Relaxed surfaces of Cu2ZnGeTe3S (Cm)

Miller indices refer to the conventional cell with roughly a = 8.3 Å, b = 8.4 Å, c = 7.1 Å, beta = 125.1°. A slab's termination, or an adsorbate's site, needn't be the most stable one. Unless it was free, the lattice is the bulk crystal's, which may come from another functional.

A (100) slab with C added as an adsorbate (CCu6Ge3S3Te9Zn3), relaxed in RPBE with the first 16 atoms held:
25
Lattice="7.2444 0 0 0 8.5091 0 0 0 22.2443" pbc="T T F"
Ge 6.438 0 5.633
Cu 2.398 1.88 6.6
Zn 6.087 4.255 6.61
Cu 2.398 6.629 6.6
Te 1.466 4.255 6.828
S 1.245 0 6.931
Te 4.917 1.971 6.886
Te 4.917 6.538 6.886
Zn 1.321 0 9.335
Cu 4.818 2.354 9.56
Ge 1.457 4.255 9.593
Cu 4.818 6.155 9.56
Te 3.899 0 10.343
S 3.73 4.255 10.333
Te 0.039 2.132 10.409
Te 0.039 6.378 10.409
Zn 4.156 4.255 12.727
Ge 2.849 0 12.87
C 0.806 0 13.003
Cu 0.492 2.102 12.986
Cu 0.492 6.407 12.986
Te 6.534 4.255 13.865
S 6.798 0 14.075
Te 2.909 2.309 14.139
Te 2.909 6.2 14.139

A (100) slab with C added as an adsorbate (CCu6Ge3S3Te9Zn3), relaxed in RPBE with the first 16 atoms held:
25
Lattice="7.2444 0 0 0 8.5091 0 0 0 22.2443" pbc="T T F"
Ge 6.438 0 5.633
Cu 2.398 1.88 6.6
Zn 6.087 4.255 6.61
Cu 2.398 6.629 6.6
Te 1.466 4.255 6.828
S 1.245 0 6.931
Te 4.917 1.971 6.886
Te 4.917 6.538 6.886
Zn 1.321 0 9.335
Cu 4.818 2.354 9.56
Ge 1.457 4.255 9.593
Cu 4.818 6.155 9.56
Te 3.899 0 10.343
S 3.73 4.255 10.333
Te 0.039 2.132 10.409
Te 0.039 6.378 10.409
Zn 3.903 4.309 12.797
Ge 3.457 0.072 13.008
Cu 0.276 6.701 12.996
Cu 0.023 2.026 13.118
C 6.978 8.489 13.375
Te 6.322 4.418 13.892
Te 2.464 2.268 14.037
Te 2.618 6.387 14.122
S 5.749 0.637 14.23

A (100) slab with C added as an adsorbate (CCu6Ge3S3Te9Zn3), relaxed in RPBE with the first 16 atoms held:
25
Lattice="7.2444 0 0 0 8.5091 0 0 0 22.2443" pbc="T T F"
Ge 6.438 0 5.633
Cu 2.398 1.88 6.6
Zn 6.087 4.255 6.61
Cu 2.398 6.629 6.6
Te 1.466 4.255 6.828
S 1.245 0 6.931
Te 4.917 1.971 6.886
Te 4.917 6.538 6.886
Zn 1.321 0 9.335
Cu 4.818 2.354 9.56
Ge 1.457 4.255 9.593
Cu 4.818 6.155 9.56
Te 3.899 0 10.343
S 3.73 4.255 10.333
Te 0.039 2.132 10.409
Te 0.039 6.378 10.409
Zn 3.379 4.264 12.72
Cu 0.851 2.595 12.802
Cu 0.618 5.402 12.782
Ge 3.65 0.043 13.083
S 6.002 0.491 13.707
C 6.459 2.054 13.691
Te 5.891 4.048 13.92
Te 2.514 6.368 14.19
Te 2.748 2.182 14.375

A (100) slab with C added as an adsorbate (CCu6Ge3S3Te9Zn3), relaxed in RPBE with the first 16 atoms held:
25
Lattice="7.2444 0 0 0 8.5091 0 0 0 22.2443" pbc="T T F"
Ge 6.438 0 5.633
Cu 2.398 1.88 6.6
Zn 6.087 4.255 6.61
Cu 2.398 6.629 6.6
Te 1.466 4.255 6.828
S 1.245 0 6.931
Te 4.917 1.971 6.886
Te 4.917 6.538 6.886
Zn 1.321 0 9.335
Cu 4.818 2.354 9.56
Ge 1.457 4.255 9.593
Cu 4.818 6.155 9.56
Te 3.899 0 10.343
S 3.73 4.255 10.333
Te 0.039 2.132 10.409
Te 0.039 6.378 10.409
Zn 3.813 4.214 12.787
Cu 0.465 2.783 12.854
Ge 3.508 0.009 12.981
Cu 0.257 5.967 12.998
C 5.277 8.315 13.8
Te 2.531 2.139 14.138
Te 2.555 6.325 14.075
Te 6.075 4.192 14.163
S 6.503 7.616 14.436

A (001) slab with O added as an adsorbate (Cu4Ge2OS2Te6Zn2), relaxed in RPBE with the first 11 atoms held:
17
Lattice="5.9921 0 0 -0.0496 5.9919 0 0 0 26.1239" pbc="T T F"
Cu 1.342 4.51 7.035
Te 3.165 0.125 7.392
Te 5.709 2.757 7.405
Ge 4.359 4.395 9.04
Zn 1.592 1.605 9.077
S 3.013 3.038 10.477
Te 5.911 5.96 10.609
Cu 4.369 1.706 11.812
Cu 1.67 4.383 11.812
Te 3.041 0.051 13.343
Te 0.026 3.041 13.343
Ge 1.343 1.384 14.949
Zn 4.639 4.64 15.059
O 1.781 2.657 16.181
S 0.232 5.896 16.344
Cu 4.943 1.519 16.904
Te 3.401 3.397 17.112

A (001) slab with O added as an adsorbate (Cu4Ge2OS2Te6Zn2), relaxed in RPBE with the first 11 atoms held:
17
Lattice="5.9921 0 0 -0.0496 5.9919 0 0 0 26.1239" pbc="T T F"
Cu 1.342 4.51 7.035
Te 3.165 0.125 7.392
Te 5.709 2.757 7.405
Ge 4.359 4.395 9.04
Zn 1.592 1.605 9.077
S 3.013 3.038 10.477
Te 5.911 5.96 10.609
Cu 4.369 1.706 11.812
Cu 1.67 4.383 11.812
Te 3.041 0.051 13.343
Te 0.026 3.041 13.343
O 0.164 1.701 14.871
Zn 4.603 4.518 15.093
Ge 1.697 0.908 15.467
Cu 4.934 0.992 16.682
S 0.39 5.387 16.692
Te 3.151 2.694 16.841

A (001) slab with CO added as an adsorbate (CCu4Ge2OS2Te6Zn2), relaxed in RPBE with the first 11 atoms held:
18
Lattice="5.9921 0 0 -0.0496 5.9919 0 0 0 26.1239" pbc="T T F"
Cu 4.63 1.403 6.909
Te 2.832 3.055 6.964
S 0.156 5.968 7.288
Zn 4.552 4.589 8.569
Ge 1.428 1.437 8.651
Te 3.041 0.051 10.281
Te 0.026 3.041 10.281
Cu 4.369 1.706 11.812
Cu 1.67 4.383 11.812
Te 5.911 5.96 13.015
S 3.013 3.038 13.147
Zn 1.578 1.613 14.58
Ge 4.355 4.398 14.561
Te 3.092 0.041 16.218
Te 5.827 2.891 16.207
Cu 1.045 4.881 17.297
C 0.46 5.449 18.957
O 0.119 5.758 20.011

A (001) slab with CO added as an adsorbate (CCu4Ge2OS2Te6Zn2), relaxed in RPBE with the first 11 atoms held:
18
Lattice="5.9921 0 0 -0.0496 5.9919 0 0 0 26.1239" pbc="T T F"
Cu 1.342 4.51 7.035
Te 3.165 0.125 7.392
Te 5.709 2.757 7.405
Ge 4.359 4.395 9.04
Zn 1.592 1.605 9.077
S 3.013 3.038 10.477
Te 5.911 5.96 10.609
Cu 4.369 1.706 11.812
Cu 1.67 4.383 11.812
Te 3.041 0.051 13.343
Te 0.026 3.041 13.343
Ge 1.423 1.442 14.961
Zn 4.572 4.589 15.036
S 0.167 0.029 16.313
Te 2.934 2.987 16.605
Cu 4.472 1.053 17.412
C 3.931 0.468 19.089
O 3.539 0.235 20.144

A (10-1) slab with O added as an adsorbate (Cu6Ge3OS3Te9Zn3), relaxed in RPBE with the first 16 atoms held:
25
Lattice="7.315 0 0 0 8.5091 0 0 0 22.1753" pbc="T T F"
Te 2.619 2.096 5.816
Te 2.619 6.413 5.816
Te 6.338 0 6.089
S 6.31 4.255 6.1
Cu 0.107 2.367 6.656
Zn 4.055 4.255 6.702
Cu 0.107 6.142 6.656
Ge 3.819 0 6.938
S 3.855 0 9.342
Te 0.103 2.132 9.302
Te 0.103 6.378 9.302
Te 3.901 4.255 9.504
Cu 4.943 1.901 10.116
Cu 4.943 6.608 10.116
Zn 1.539 0 10.16
Ge 1.339 4.255 10.374
Te 4.821 6.102 12.699
Te 4.958 1.707 12.8
S 1.311 4.07 12.78
Zn 6.26 3.913 12.91
Te 1.311 8.387 12.913
Cu 2.457 2.148 13.069
Cu 2.307 6.071 13.089
O 5.519 7.016 14.396
Ge 6.361 0.095 14.669

A (10-1) slab with O added as an adsorbate (Cu6Ge3OS3Te9Zn3), relaxed in RPBE with the first 16 atoms held:
25
Lattice="7.315 0 0 0 8.5091 0 0 0 22.1753" pbc="T T F"
Te 2.619 2.096 5.816
Te 2.619 6.413 5.816
Te 6.338 0 6.089
S 6.31 4.255 6.1
Cu 0.107 2.367 6.656
Zn 4.055 4.255 6.702
Cu 0.107 6.142 6.656
Ge 3.819 0 6.938
S 3.855 0 9.342
Te 0.103 2.132 9.302
Te 0.103 6.378 9.302
Te 3.901 4.255 9.504
Cu 4.943 1.901 10.116
Cu 4.943 6.608 10.116
Zn 1.539 0 10.16
Ge 1.339 4.255 10.374
Te 4.976 2.07 12.778
S 1.398 4.254 12.827
Te 4.975 6.439 12.778
Te 1.431 0 12.921
Zn 6.371 4.255 13.097
Cu 2.467 2.307 13.174
Cu 2.467 6.202 13.173
Ge 6.249 0 14.077
O 6.261 0 15.746

A (10-1) slab with O added as an adsorbate (Cu6Ge3OS3Te9Zn3), relaxed in RPBE with the first 16 atoms held:
25
Lattice="7.315 0 0 0 8.5091 0 0 0 22.1753" pbc="T T F"
Ge 6.26 0 5.446
Cu 2.491 2.289 6.545
Cu 2.491 6.22 6.545
Zn 6.381 4.255 6.63
Te 1.377 0 6.752
Te 5.021 2.029 6.873
S 1.423 4.255 6.851
Te 5.021 6.48 6.873
Ge 1.339 4.255 9.302
Zn 1.539 0 9.515
Cu 4.943 1.901 9.559
Cu 4.943 6.608 9.559
Te 3.901 4.255 10.171
S 3.855 0 10.333
Te 0.103 2.132 10.374
Te 0.103 6.378 10.374
Ge 3.52 0.003 12.717
Zn 4.02 4.25 12.889
Cu 0.213 2.65 12.967
Cu 0.206 5.866 12.967
Te 7.025 0 13.461
O 5.058 0 13.681
S 6.188 4.253 13.757
Te 2.556 2.159 13.945
Te 2.555 6.355 13.934

A (10-1) slab with CO added as an adsorbate (CCu6Ge3OS3Te9Zn3), relaxed in RPBE with the first 16 atoms held:
26
Lattice="7.315 0 0 0 8.5091 0 0 0 22.1753" pbc="T T F"
Te 2.619 2.096 5.816
Te 2.619 6.413 5.816
Te 6.338 0 6.089
S 6.31 4.255 6.1
Cu 0.107 2.367 6.656
Zn 4.055 4.255 6.702
Cu 0.107 6.142 6.656
Ge 3.819 0 6.938
S 3.855 0 9.342
Te 0.103 2.132 9.302
Te 0.103 6.378 9.302
Te 3.901 4.255 9.504
Cu 4.943 1.901 10.116
Cu 4.943 6.608 10.116
Zn 1.539 0 10.16
Ge 1.339 4.255 10.374
Te 4.945 2.061 12.786
S 1.4 4.262 12.778
Te 4.986 6.497 12.804
Te 1.374 0.09 12.901
Zn 6.354 4.27 13.016
Cu 2.426 6.266 13.086
Cu 2.492 2.342 13.796
Ge 6.252 0.039 14.181
C 2.476 2.486 15.646
O 2.549 2.49 16.795

A (100) slab with O added as an adsorbate (Cu6Ge3OS3Te9Zn3), relaxed in RPBE with the first 16 atoms held:
25
Lattice="7.2444 0 0 0 8.5091 0 0 0 22.2443" pbc="T T F"
Te 2.539 2.102 5.754
Te 2.539 6.407 5.754
Te 6.261 4.255 5.949
S 6.121 0 6.094
Ge 3.882 0 6.706
Cu 0.02 1.932 6.659
Cu 0.02 6.577 6.659
Zn 3.763 4.255 6.905
Te 0.039 2.132 9.335
Te 0.039 6.378 9.335
Te 3.899 0 9.401
S 3.73 4.255 9.411
Cu 4.818 2.354 10.185
Ge 1.457 4.255 10.151
Cu 4.818 6.155 10.185
Zn 1.321 0 10.409
S 1.267 0 12.801
Te 4.871 2.027 12.849
Te 4.869 6.481 12.847
Te 1.47 4.254 12.926
Cu 2.371 1.883 13.21
Zn 6.115 4.255 13.229
Cu 2.37 6.626 13.211
Ge 6.375 8.506 13.932
O 6.588 8.499 15.587

A (100) slab with O added as an adsorbate (Cu6Ge3OS3Te9Zn3), relaxed in RPBE with the first 16 atoms held:
25
Lattice="7.2444 0 0 0 8.5091 0 0 0 22.2443" pbc="T T F"
Te 2.539 2.102 5.754
Te 2.539 6.407 5.754
Te 6.261 4.255 5.949
S 6.121 0 6.094
Ge 3.882 0 6.706
Cu 0.02 1.932 6.659
Cu 0.02 6.577 6.659
Zn 3.763 4.255 6.905
Te 0.039 2.132 9.335
Te 0.039 6.378 9.335
Te 3.899 0 9.401
S 3.73 4.255 9.411
Cu 4.818 2.354 10.185
Ge 1.457 4.255 10.151
Cu 4.818 6.155 10.185
Zn 1.321 0 10.409
S 1.243 0.034 12.805
Te 4.912 1.741 12.822
Te 1.39 4.219 12.886
Te 4.72 6.266 12.919
Zn 5.996 4.025 12.983
Cu 2.417 1.897 13.117
Cu 2.237 6.605 13.191
O 5.874 7.153 14.341
Ge 6.676 0.275 14.494

A (100) slab with CO added as an adsorbate (CCu6Ge3OS3Te9Zn3), relaxed in RPBE with the first 16 atoms held:
26
Lattice="7.2444 0 0 0 8.5091 0 0 0 22.2443" pbc="T T F"
Te 2.539 2.102 5.754
Te 2.539 6.407 5.754
Te 6.261 4.255 5.949
S 6.121 0 6.094
Ge 3.882 0 6.706
Cu 0.02 1.932 6.659
Cu 0.02 6.577 6.659
Zn 3.763 4.255 6.905
Te 0.039 2.132 9.335
Te 0.039 6.378 9.335
Te 3.899 0 9.401
S 3.73 4.255 9.411
Cu 4.818 2.354 10.185
Ge 1.457 4.255 10.151
Cu 4.818 6.155 10.185
Zn 1.321 0 10.409
Te 4.827 6.552 12.836
S 1.263 8.411 12.802
Te 4.886 1.98 12.86
Te 1.446 4.253 12.883
Cu 2.339 1.846 13.094
Zn 6.054 4.281 13.087
Cu 2.385 6.627 13.855
Ge 6.437 8.494 14.062
C 2.333 6.518 15.704
O 2.406 6.415 16.848

A (100) slab with CO added as an adsorbate (CCu6Ge3OS3Te9Zn3), relaxed in RPBE with the first 16 atoms held:
26
Lattice="7.2444 0 0 0 8.5091 0 0 0 22.2443" pbc="T T F"
Te 2.539 2.102 5.754
Te 2.539 6.407 5.754
Te 6.261 4.255 5.949
S 6.121 0 6.094
Ge 3.882 0 6.706
Cu 0.02 1.932 6.659
Cu 0.02 6.577 6.659
Zn 3.763 4.255 6.905
Te 0.039 2.132 9.335
Te 0.039 6.378 9.335
Te 3.899 0 9.401
S 3.73 4.255 9.411
Cu 4.818 2.354 10.185
Ge 1.457 4.255 10.151
Cu 4.818 6.155 10.185
Zn 1.321 0 10.409
S 1.301 0 12.814
Te 4.994 1.997 12.845
Te 4.994 6.51 12.846
Te 1.524 4.255 12.909
Cu 2.474 1.876 13.129
Cu 2.474 6.634 13.129
Zn 6.173 4.255 13.476
Ge 6.47 8.507 14.096
C 5.91 4.216 15.706
O 5.356 4.171 16.705

A (001) slab with H added as an adsorbate (Cu4Ge2HS2Te6Zn2), relaxed in RPBE with the first 11 atoms held:
17
Lattice="5.9921 0 0 -0.0496 5.9919 0 0 0 26.1239" pbc="T T F"
Cu 1.342 4.51 7.035
Te 3.165 0.125 7.392
Te 5.709 2.757 7.405
Ge 4.359 4.395 9.04
Zn 1.592 1.605 9.077
S 3.013 3.038 10.477
Te 5.911 5.96 10.609
Cu 4.369 1.706 11.812
Cu 1.67 4.383 11.812
Te 3.041 0.051 13.343
Te 0.026 3.041 13.343
Ge 1.176 1.213 14.986
Zn 4.382 4.37 15.106
Te 2.706 2.8 16.531
Cu 4.33 0.965 16.798
S 5.566 5.222 17.07
H 4.828 4.528 17.984
